Relaxed structures: R-3 CrGeTe3(0001) on P63mc InN(0001)A

1 cell of CrGeTe3(0001) on 4 of InN(0001)A, with [11-20] along [11-20]; the film is strained by +3.0% and +3.0% in the plane and −3.3% along its normal. The learned potential PET-MAD placed the film on the substrate, for up to three pairs of terminations. DFT then relaxed up to 6 Å on each side of the interface, with the rest of the substrate held and the rest of the film rigid, and the same atoms of each slab alone.

The interface (8 Cr, 8 Ge, 32 In, 32 N and 24 Te atoms), relaxed in r2SCAN+rVV10:
104
Lattice="7.0808 0 0 -3.5404 6.1322 0 0 0 60.48" pbc="T T F"
N 3.545 2.076 6.797
N -1.799 5.09 6.801
N 1.802 5.083 6.805
In 1.969 0.907 7.418
In 5.117 0.903 7.415
In 3.544 4.084 7.38
In -0.001 4.304 7.416
N 1.759 1.03 9.574
N 5.324 1.029 9.571
N 0 4.071 9.573
N 3.54 4.085 9.601
In 0 2.042 10.271
In 3.541 2.064 10.254
In -1.789 5.098 10.252
In 1.789 5.098 10.252
N 0 2.044 12.42
N 3.54 2.044 12.42
N -1.77 5.11 12.42
N 1.77 5.11 12.42
In 1.77 1.022 13.114
In 5.311 1.022 13.114
In 0 4.088 13.114
In 3.54 4.088 13.114
N 1.77 1.022 15.282
N 5.311 1.022 15.282
N 0 4.088 15.282
N 3.54 4.088 15.282
In 0 2.044 15.976
In 3.54 2.044 15.976
In -1.77 5.11 15.976
In 1.77 5.11 15.976
N 0 2.044 18.143
N 3.54 2.044 18.143
N -1.77 5.11 18.143
N 1.77 5.11 18.143
In 1.77 1.022 18.837
In 5.311 1.022 18.837
In 0 4.088 18.837
In 3.54 4.088 18.837
N 1.77 1.022 21.005
N 5.311 1.022 21.005
N 0 4.088 21.005
N 3.54 4.088 21.005
In 0 2.044 21.699
In 3.54 2.044 21.699
In -1.77 5.11 21.699
In 1.77 5.11 21.699
N 0.009 2.032 23.888
N 3.542 2.039 23.879
N -1.775 5.07 23.88
N 1.765 5.116 23.892
In 1.783 0.987 24.499
In 5.311 1.029 24.547
In 0.006 4.075 24.542
In 3.523 4.076 24.541
N 1.813 0.921 26.666
N 0.015 4.054 26.747
N 5.317 1.041 26.756
N 3.498 4.054 26.75
In 0.074 1.99 27.347
In 3.517 2.002 27.404
In -1.784 5.037 27.38
In 1.753 5.123 27.392
N 0.567 1.594 29.392
Te 2.434 1.793 30.174
Te -1.892 4.119 30.238
Te 1.632 5.551 30.284
Ge -0.715 1.748 30.662
Cr -0.54 5.817 31.933
Cr 3.021 3.859 31.964
Ge -0.484 1.776 33.103
Te 3.968 1.749 33.531
Te 0.788 4.029 33.585
Te -2.728 5.668 33.582
Te 1.722 1.974 36.899
Te -1.782 3.582 36.899
Te 2.117 5.876 36.899
Ge -0.495 5.855 37.416
Cr 3.046 3.811 38.547
Cr -0.495 1.767 38.589
Ge -0.495 5.855 39.72
Te 4.334 1.995 40.237
Te 0.83 3.603 40.237
Te -3.107 5.834 40.237
Te 1.758 1.538 43.602
Te -1.423 3.832 43.602
Te 1.722 6.062 43.602
Ge 3.046 3.811 44.119
Cr -0.495 1.767 45.25
Cr -0.495 5.855 45.292
Ge 3.046 3.811 46.423
Te 4.37 1.559 46.94
Te 0.434 3.79 46.94
Te -2.747 6.083 46.94
Te 2.117 1.788 50.304
Te -1.819 4.018 50.304
Te 1.758 5.627 50.304
Ge -0.495 1.767 50.822
Cr 3.046 3.811 51.995
Cr -0.495 5.855 51.953
Ge -0.495 1.767 53.126
Te 3.974 1.746 53.643
Te 0.793 4.039 53.643
Te -2.711 5.647 53.643

The strained slab of R-3 CrGeTe3(0001) alone (8 Cr, 8 Ge and 24 Te atoms), relaxed in r2SCAN+rVV10:
40
Lattice="7.0808 0 0 -3.5404 6.1322 0 0 0 38.4" pbc="T T F"
Te 2.086 1.749 7.463
Te -1.792 3.968 7.464
Te 1.764 5.632 7.464
Ge -0.494 1.738 7.955
Cr -0.494 5.827 9.128
Cr 3.046 3.783 9.151
Ge -0.494 1.74 10.333
Te 4.007 1.726 10.812
Te 0.784 3.98 10.812
Te -2.733 5.645 10.812
Te 1.722 1.947 14.179
Te -1.782 3.555 14.179
Te 2.118 5.848 14.179
Ge -0.494 5.827 14.696
Cr 3.046 3.783 15.827
Cr -0.494 1.739 15.87
Ge -0.494 5.827 17.001
Te 4.334 1.968 17.518
Te 0.83 3.576 17.518
Te -3.106 5.806 17.518
Te 1.759 1.511 20.882
Te -1.422 3.804 20.882
Te 1.722 6.035 20.882
Ge 3.046 3.783 21.399
Cr -0.494 1.739 22.53
Cr -0.494 5.827 22.573
Ge 3.046 3.783 23.704
Te 4.371 1.532 24.221
Te 0.434 3.762 24.221
Te -2.747 6.056 24.221
Te 2.118 1.76 27.585
Te -1.818 3.991 27.585
Te 1.759 5.599 27.585
Ge -0.494 1.739 28.102
Cr -0.494 5.827 29.233
Cr 3.046 3.783 29.276
Ge -0.494 1.739 30.407
Te 3.975 1.718 30.924
Te 0.794 4.012 30.924
Te -2.71 5.62 30.924

The interface (8 Cr, 8 Ge, 32 In, 32 N and 24 Te atoms), relaxed in r2SCAN+rVV10:
104
Lattice="7.0808 0 0 -3.5404 6.1322 0 0 0 64" pbc="T T F"
In 5.3 1.017 7.452
N 5.31 1.019 9.643
N 1.77 1.018 9.858
N -0.001 4.084 9.852
N 3.542 4.084 9.858
In 0.01 2.048 10.32
In 3.529 2.047 10.324
In -1.77 5.106 10.265
In 1.77 5.094 10.322
N -0.009 2.038 12.521
N 3.55 2.038 12.523
N -1.771 5.11 12.507
N 1.77 5.12 12.523
In 1.77 1.017 13.14
In -0.004 4.089 13.14
In 3.545 4.089 13.14
In 5.311 1.021 13.172
N 1.77 1.022 15.329
N 5.311 1.022 15.329
N 0 4.088 15.329
N 3.54 4.088 15.329
In 0 2.044 16.023
In 3.54 2.044 16.023
In -1.77 5.11 16.023
In 1.77 5.11 16.023
N 0 2.044 18.191
N 3.54 2.044 18.191
N -1.77 5.11 18.191
N 1.77 5.11 18.191
In 1.77 1.022 18.885
In 5.311 1.022 18.885
In 0 4.088 18.885
In 3.54 4.088 18.885
N 1.77 1.022 21.052
N 5.311 1.022 21.052
N 0 4.088 21.052
N 3.54 4.088 21.052
In 0 2.044 21.746
In 3.54 2.044 21.746
In -1.77 5.11 21.746
In 1.77 5.11 21.746
N 0 2.044 23.914
N 3.54 2.044 23.914
N -1.77 5.11 23.914
N 1.77 5.11 23.914
In 1.77 1.022 24.608
In 5.311 1.022 24.608
In 0 4.088 24.608
In 3.54 4.088 24.608
N 1.79 1.027 26.784
N 5.308 1.025 26.777
N -0.013 4.071 26.783
N 3.527 4.109 26.783
In -1.773 5.114 27.437
In -0.001 2.019 27.489
In 3.562 2.063 27.491
In 1.742 5.125 27.487
N 0.132 2.047 29.639
N 3.474 2.173 29.64
N 1.692 4.999 29.636
N -1.776 5.12 29.661
In 1.847 1.018 30.294
In -0.058 4.034 30.294
In 3.507 4.173 30.295
Ge 5.3 1.055 32.831
Te 2.529 1.034 33.157
Te -0.41 3.463 33.157
Te 3.157 4.794 33.154
Cr 1.758 3.097 34.792
Cr -1.783 5.142 34.829
Ge 5.299 1.053 35.383
Te 0.669 1.071 36.368
Te 4.058 3.167 36.366
Te 0.547 5.054 36.369
Te 3.082 0.851 39.718
Te -0.854 3.082 39.718
Te 3.046 5.375 39.718
Ge 1.758 3.103 40.235
Cr 5.298 1.059 41.409
Cr -1.783 5.147 41.366
Ge 1.758 3.103 42.54
Te 0.47 0.83 43.057
Te 4.37 3.123 43.057
Te 0.434 5.354 43.057
Te 3.045 1.287 46.421
Te -0.459 2.895 46.421
Te 2.686 5.126 46.421
Ge -1.783 5.147 46.938
Cr 5.298 1.059 48.069
Cr 1.758 3.103 48.112
Ge -1.783 5.147 49.243
Te 0.434 1.266 49.76
Te 4.01 2.874 49.76
Te 0.829 5.168 49.76
Te 2.686 1.038 53.124
Te -0.495 3.331 53.124
Te 3.082 4.939 53.124
Ge 5.298 1.059 53.641
Cr 1.758 3.103 54.772
Cr -1.783 5.147 54.815
Ge 5.298 1.059 55.946
Te 0.829 1.079 56.463
Te 3.974 3.31 56.463
Te 0.47 4.918 56.463
